Relaxed structures from a DFT study of CpH adsorbed on Al-terminated γ-TiAl(110)

They can include metastable forms and reference structures, such as a clean host or a free molecule. Learned potentials proposed many of the starting structures, and made any amorphous part.

A slab (Al48C5H6Ti36), relaxed in rev-vdW-DF2 with the first 48 atoms held:
95
Lattice="12.1905 0 0 -4.0635 11.2331 0 0 0 25" pbc="T T F"
Al 0 1.404 6
Al 4.064 1.404 6
Al 8.127 1.404 6
Al 0 4.212 6
Al 4.064 4.212 6
Al 8.127 4.212 6
Al 0 7.021 6
Al 4.064 7.021 6
Al 8.127 7.021 6
Al 0 9.829 6
Al 4.064 9.829 6
Al 8.127 9.829 6
Ti 2.032 0 7.404
Ti 6.095 0 7.404
Ti 10.159 0 7.404
Ti 2.032 2.808 7.404
Ti 6.095 2.808 7.404
Ti 10.159 2.808 7.404
Ti -2.032 5.617 7.404
Ti 2.032 5.617 7.404
Ti 6.095 5.617 7.404
Ti -2.032 8.425 7.404
Ti 2.032 8.425 7.404
Ti 6.095 8.425 7.404
Al 0 1.404 8.808
Al 4.064 1.404 8.808
Al 8.127 1.404 8.808
Al 0 4.212 8.808
Al 4.064 4.212 8.808
Al 8.127 4.212 8.808
Al 0 7.021 8.808
Al 4.064 7.021 8.808
Al 8.127 7.021 8.808
Al 0 9.829 8.808
Al 4.064 9.829 8.808
Al 8.127 9.829 8.808
Ti 2.032 0 10.212
Ti 6.095 0 10.212
Ti 10.159 0 10.212
Ti 2.032 2.808 10.212
Ti 6.095 2.808 10.212
Ti 10.159 2.808 10.212
Ti -2.032 5.617 10.212
Ti 2.032 5.617 10.212
Ti 6.095 5.617 10.212
Ti -2.032 8.425 10.212
Ti 2.032 8.425 10.212
Ti 6.095 8.425 10.212
Al -0.003 1.393 11.635
Al 4.063 1.402 11.631
Al 8.129 1.415 11.626
Al -0.001 4.211 11.631
Al 4.059 4.204 11.626
Al 8.13 4.224 11.634
Al 0.006 7.019 11.627
Al 4.065 7.013 11.637
Al 8.123 7.032 11.647
Al 0.006 9.831 11.628
Al 4.066 9.837 11.637
Al 8.121 9.817 11.647
Ti 6.106 0.013 13.031
Ti 2.014 2.794 13.037
Ti 6.098 2.818 13.034
Ti 10.166 2.813 13.043
Ti 2.037 5.605 13.034
Ti 6.081 5.618 13.04
Ti 2.04 8.424 13.01
Ti 6.079 11.232 13.044
Ti -2.019 5.629 13.051
Ti -1.982 8.425 13.059
Ti 6.024 8.425 13.073
Ti -2.025 11.217 13.051
Al 8.115 1.43 14.341
Al 4.043 4.188 14.336
Al -0.008 1.386 14.366
Al 4.071 1.403 14.355
Al 0.007 4.21 14.364
Al 8.127 4.231 14.361
Al 0.046 7.02 14.368
Al 8.114 7.033 14.356
Al 0.048 9.833 14.368
Al 8.113 9.813 14.357
Al 4.03 6.977 14.525
Al 4.024 9.871 14.53
H 6.172 8.457 16.383
C 4.346 7.234 16.737
C 4.294 9.597 16.747
H 4.68 6.23 17.011
C 3.02 7.684 17.007
C 5.246 8.434 16.974
C 2.989 9.085 17.013
H 4.58 10.611 17.038
H 2.147 7.039 17.111
H 2.088 9.689 17.121
H 5.536 8.436 18.049

A slab (Al48C5H6Ti36), relaxed in rev-vdW-DF2 with the first 48 atoms held:
95
Lattice="12.1905 0 0 -4.0635 11.2331 0 0 0 25" pbc="T T F"
Al 0 1.404 6
Al 4.064 1.404 6
Al 8.127 1.404 6
Al 0 4.212 6
Al 4.064 4.212 6
Al 8.127 4.212 6
Al 0 7.021 6
Al 4.064 7.021 6
Al 8.127 7.021 6
Al 0 9.829 6
Al 4.064 9.829 6
Al 8.127 9.829 6
Ti 2.032 0 7.404
Ti 6.095 0 7.404
Ti 10.159 0 7.404
Ti 2.032 2.808 7.404
Ti 6.095 2.808 7.404
Ti 10.159 2.808 7.404
Ti -2.032 5.617 7.404
Ti 2.032 5.617 7.404
Ti 6.095 5.617 7.404
Ti -2.032 8.425 7.404
Ti 2.032 8.425 7.404
Ti 6.095 8.425 7.404
Al 0 1.404 8.808
Al 4.064 1.404 8.808
Al 8.127 1.404 8.808
Al 0 4.212 8.808
Al 4.064 4.212 8.808
Al 8.127 4.212 8.808
Al 0 7.021 8.808
Al 4.064 7.021 8.808
Al 8.127 7.021 8.808
Al 0 9.829 8.808
Al 4.064 9.829 8.808
Al 8.127 9.829 8.808
Ti 2.032 0 10.212
Ti 6.095 0 10.212
Ti 10.159 0 10.212
Ti 2.032 2.808 10.212
Ti 6.095 2.808 10.212
Ti 10.159 2.808 10.212
Ti -2.032 5.617 10.212
Ti 2.032 5.617 10.212
Ti 6.095 5.617 10.212
Ti -2.032 8.425 10.212
Ti 2.032 8.425 10.212
Ti 6.095 8.425 10.212
Al -0.002 1.402 11.631
Al 4.06 1.396 11.626
Al 8.13 1.416 11.635
Al 0.006 4.21 11.627
Al 4.064 4.205 11.637
Al 8.122 4.224 11.648
Al 0.007 7.024 11.628
Al 4.067 7.029 11.636
Al 8.121 7.008 11.647
Al 0 9.827 11.631
Al 4.065 9.84 11.626
Al 8.124 9.819 11.634
Ti 6.098 0.01 13.034
Ti 10.166 0.005 13.043
Ti 2.036 2.797 13.032
Ti 6.079 2.811 13.043
Ti 2.039 5.618 13.011
Ti 2.044 8.437 13.035
Ti 6.081 8.424 13.042
Ti -2.049 11.219 13.036
Ti 10.172 2.821 13.052
Ti -1.98 5.617 13.059
Ti 6.021 5.616 13.074
Ti -2.026 8.409 13.051
Al 4.042 1.381 14.336
Al 4.053 9.856 14.341
Al 0.008 1.402 14.364
Al 8.127 1.423 14.361
Al 0.048 4.211 14.369
Al 8.114 4.225 14.356
Al 0.046 7.026 14.369
Al 8.114 7.004 14.355
Al 0.007 9.828 14.355
Al 8.12 9.811 14.366
Al 4.022 4.17 14.529
Al 4.034 7.063 14.524
H 6.18 5.565 16.384
C 4.293 4.438 16.745
C 4.363 6.8 16.739
H 4.571 3.422 17.037
C 2.992 4.96 17.008
C 5.253 5.593 16.974
C 3.033 6.361 17.003
H 4.705 7.803 17.009
H 2.086 4.362 17.113
H 2.164 7.011 17.104
H 5.542 5.59 18.05

A slab (Al48C5H6Ti36), relaxed in rev-vdW-DF2 with the first 48 atoms held:
95
Lattice="12.1905 0 0 -4.0635 11.2331 0 0 0 25" pbc="T T F"
Al 0 1.404 6
Al 4.064 1.404 6
Al 8.127 1.404 6
Al 0 4.212 6
Al 4.064 4.212 6
Al 8.127 4.212 6
Al 0 7.021 6
Al 4.064 7.021 6
Al 8.127 7.021 6
Al 0 9.829 6
Al 4.064 9.829 6
Al 8.127 9.829 6
Ti 2.032 0 7.404
Ti 6.095 0 7.404
Ti 10.159 0 7.404
Ti 2.032 2.808 7.404
Ti 6.095 2.808 7.404
Ti 10.159 2.808 7.404
Ti -2.032 5.617 7.404
Ti 2.032 5.617 7.404
Ti 6.095 5.617 7.404
Ti -2.032 8.425 7.404
Ti 2.032 8.425 7.404
Ti 6.095 8.425 7.404
Al 0 1.404 8.808
Al 4.064 1.404 8.808
Al 8.127 1.404 8.808
Al 0 4.212 8.808
Al 4.064 4.212 8.808
Al 8.127 4.212 8.808
Al 0 7.021 8.808
Al 4.064 7.021 8.808
Al 8.127 7.021 8.808
Al 0 9.829 8.808
Al 4.064 9.829 8.808
Al 8.127 9.829 8.808
Ti 2.032 0 10.212
Ti 6.095 0 10.212
Ti 10.159 0 10.212
Ti 2.032 2.808 10.212
Ti 6.095 2.808 10.212
Ti 10.159 2.808 10.212
Ti -2.032 5.617 10.212
Ti 2.032 5.617 10.212
Ti 6.095 5.617 10.212
Ti -2.032 8.425 10.212
Ti 2.032 8.425 10.212
Ti 6.095 8.425 10.212
Al -0.004 1.396 11.626
Al 4.067 1.416 11.634
Al 8.126 1.402 11.632
Al 0.002 4.205 11.637
Al 4.059 4.224 11.647
Al 8.133 4.21 11.627
Al 0.002 7.028 11.637
Al 4.058 7.009 11.647
Al 8.134 7.023 11.627
Al 0.002 9.839 11.626
Al 4.06 9.818 11.635
Al 8.127 9.827 11.631
Ti 2.035 0.01 13.034
Ti 6.102 0.004 13.043
Ti 2.019 2.811 13.041
Ti 10.164 2.798 13.035
Ti -2.023 5.615 13.012
Ti -2.021 8.437 13.032
Ti 2.015 8.423 13.044
Ti 6.078 11.22 13.037
Ti 6.107 2.821 13.051
Ti 1.959 5.617 13.074
Ti 6.146 5.617 13.057
Ti 6.103 8.41 13.051
Al -0.02 1.381 14.337
Al -0.012 9.855 14.341
Al 4.064 1.423 14.362
Al 8.134 1.402 14.364
Al 4.052 4.226 14.356
Al 8.171 4.212 14.368
Al 4.051 7.005 14.356
Al 8.174 7.025 14.367
Al 4.057 9.811 14.366
Al 8.135 9.828 14.355
Al -0.031 4.171 14.522
Al -0.038 7.061 14.527
H 2.124 5.658 16.386
C 0.302 4.431 16.743
C 0.242 6.793 16.75
H 0.64 3.426 17.009
C -1.026 4.875 17.002
C 1.197 5.634 16.976
C -1.062 6.277 17.008
H 0.524 7.81 17.036
H 10.292 4.229 17.101
H -1.965 6.878 17.11
H 1.486 5.636 18.052

A slab (Al48C5H6Ti36), relaxed in rev-vdW-DF2 with the first 48 atoms held:
95
Lattice="12.1905 0 0 -4.0635 11.2331 0 0 0 25" pbc="T T F"
Al 0 1.404 6
Al 4.064 1.404 6
Al 8.127 1.404 6
Al 0 4.212 6
Al 4.064 4.212 6
Al 8.127 4.212 6
Al 0 7.021 6
Al 4.064 7.021 6
Al 8.127 7.021 6
Al 0 9.829 6
Al 4.064 9.829 6
Al 8.127 9.829 6
Ti 2.032 0 7.404
Ti 6.095 0 7.404
Ti 10.159 0 7.404
Ti 2.032 2.808 7.404
Ti 6.095 2.808 7.404
Ti 10.159 2.808 7.404
Ti -2.032 5.617 7.404
Ti 2.032 5.617 7.404
Ti 6.095 5.617 7.404
Ti -2.032 8.425 7.404
Ti 2.032 8.425 7.404
Ti 6.095 8.425 7.404
Al 0 1.404 8.808
Al 4.064 1.404 8.808
Al 8.127 1.404 8.808
Al 0 4.212 8.808
Al 4.064 4.212 8.808
Al 8.127 4.212 8.808
Al 0 7.021 8.808
Al 4.064 7.021 8.808
Al 8.127 7.021 8.808
Al 0 9.829 8.808
Al 4.064 9.829 8.808
Al 8.127 9.829 8.808
Ti 2.032 0 10.212
Ti 6.095 0 10.212
Ti 10.159 0 10.212
Ti 2.032 2.808 10.212
Ti 6.095 2.808 10.212
Ti 10.159 2.808 10.212
Ti -2.032 5.617 10.212
Ti 2.032 5.617 10.212
Ti 6.095 5.617 10.212
Ti -2.032 8.425 10.212
Ti 2.032 8.425 10.212
Ti 6.095 8.425 10.212
Al 0.003 1.406 11.64
Al 4.063 1.406 11.633
Al 8.124 1.403 11.642
Al 0.001 4.21 11.638
Al 4.065 4.216 11.629
Al 8.126 4.208 11.637
Al -0.001 7.018 11.636
Al 4.064 7.023 11.637
Al 8.127 7.021 11.634
Al 0 9.826 11.629
Al 4.062 9.833 11.639
Al 8.128 9.833 11.636
Ti 2.05 0.007 13.048
Ti 2.03 5.618 13.049
Ti 6.104 5.62 13.044
Ti 10.154 5.611 13.048
Ti -2.036 8.424 13.043
Ti 2.032 8.425 13.047
Ti 6.099 8.432 13.049
Ti 6.074 0.004 13.054
Ti 10.164 0.006 13.062
Ti 2.05 2.807 13.055
Ti 6.081 2.805 13.052
Ti 10.159 2.801 13.059
Al 4.072 4.232 14.342
Al -0.005 9.816 14.347
Al 0.019 1.404 14.378
Al 4.06 1.409 14.45
Al 8.111 1.402 14.377
Al -0.001 4.212 14.366
Al 8.122 4.207 14.37
Al -0.005 7.018 14.365
Al 4.066 7.026 14.365
Al 8.129 7.022 14.367
Al 4.058 9.834 14.368
Al 8.136 9.833 14.366
H 2.098 3.063 16.702
H 4.786 2.646 17.137
H 4.868 0.003 17.185
C 3.928 1.981 17.22
C 3.97 0.615 17.278
C 2.631 0.101 17.542
C 2.524 2.43 17.504
H -1.687 10.276 17.605
C 1.775 1.144 17.672
H 0.705 1.085 17.866
H 2.491 3.048 18.422

A slab (Al48C5H6Ti36), relaxed in rev-vdW-DF2 with the first 48 atoms held:
95
Lattice="12.1905 0 0 -4.0635 11.2331 0 0 0 25" pbc="T T F"
Al 0 1.404 6
Al 4.064 1.404 6
Al 8.127 1.404 6
Al 0 4.212 6
Al 4.064 4.212 6
Al 8.127 4.212 6
Al 0 7.021 6
Al 4.064 7.021 6
Al 8.127 7.021 6
Al 0 9.829 6
Al 4.064 9.829 6
Al 8.127 9.829 6
Ti 2.032 0 7.404
Ti 6.095 0 7.404
Ti 10.159 0 7.404
Ti 2.032 2.808 7.404
Ti 6.095 2.808 7.404
Ti 10.159 2.808 7.404
Ti -2.032 5.617 7.404
Ti 2.032 5.617 7.404
Ti 6.095 5.617 7.404
Ti -2.032 8.425 7.404
Ti 2.032 8.425 7.404
Ti 6.095 8.425 7.404
Al 0 1.404 8.808
Al 4.064 1.404 8.808
Al 8.127 1.404 8.808
Al 0 4.212 8.808
Al 4.064 4.212 8.808
Al 8.127 4.212 8.808
Al 0 7.021 8.808
Al 4.064 7.021 8.808
Al 8.127 7.021 8.808
Al 0 9.829 8.808
Al 4.064 9.829 8.808
Al 8.127 9.829 8.808
Ti 2.032 0 10.212
Ti 6.095 0 10.212
Ti 10.159 0 10.212
Ti 2.032 2.808 10.212
Ti 6.095 2.808 10.212
Ti 10.159 2.808 10.212
Ti -2.032 5.617 10.212
Ti 2.032 5.617 10.212
Ti 6.095 5.617 10.212
Ti -2.032 8.425 10.212
Ti 2.032 8.425 10.212
Ti 6.095 8.425 10.212
Al -0.006 1.397 11.616
Al 4.067 1.393 11.618
Al 0.01 4.221 11.641
Al 4.056 4.219 11.64
Al -0.002 7.028 11.622
Al 4.069 7.029 11.621
Al 8.123 6.995 11.645
Al 0.002 9.825 11.63
Al 4.068 9.842 11.633
Al 8.12 9.819 11.626
Al 8.129 1.429 11.654
Al 8.126 4.208 11.671
Ti 6.105 0.021 13.048
Ti 10.161 0.021 13.043
Ti 2.032 2.79 12.952
Ti 2.034 5.637 13.015
Ti -2.056 8.404 13.038
Ti 2.046 8.443 13.044
Ti 6.105 8.415 13.037
Ti -2.043 11.207 13.02
Ti 6.016 2.825 13.107
Ti 10.237 2.83 13.106
Ti -1.985 5.595 13.094
Ti 6.046 5.593 13.094
Al 0.034 1.386 14.336
Al 4.022 1.378 14.336
Al -0.001 7.066 14.334
Al 4.073 7.062 14.336
Al 8.132 1.435 14.366
Al 8.127 4.204 14.391
Al 8.12 6.994 14.371
Al -0.008 9.829 14.352
Al 8.123 9.821 14.359
Al 4.074 9.851 14.361
Al 0.155 4.21 14.601
Al 3.914 4.208 14.601
H 2.03 6.176 16.312
C 0.836 4.334 16.725
C 3.238 4.343 16.724
C 2.034 5.264 16.927
C 1.348 3.023 17.024
C 2.735 3.027 17.024
H 4.203 4.648 17.148
H 0.733 2.137 17.195
H 3.356 2.146 17.195
H -0.132 4.632 17.15
H 2.033 5.59 17.99
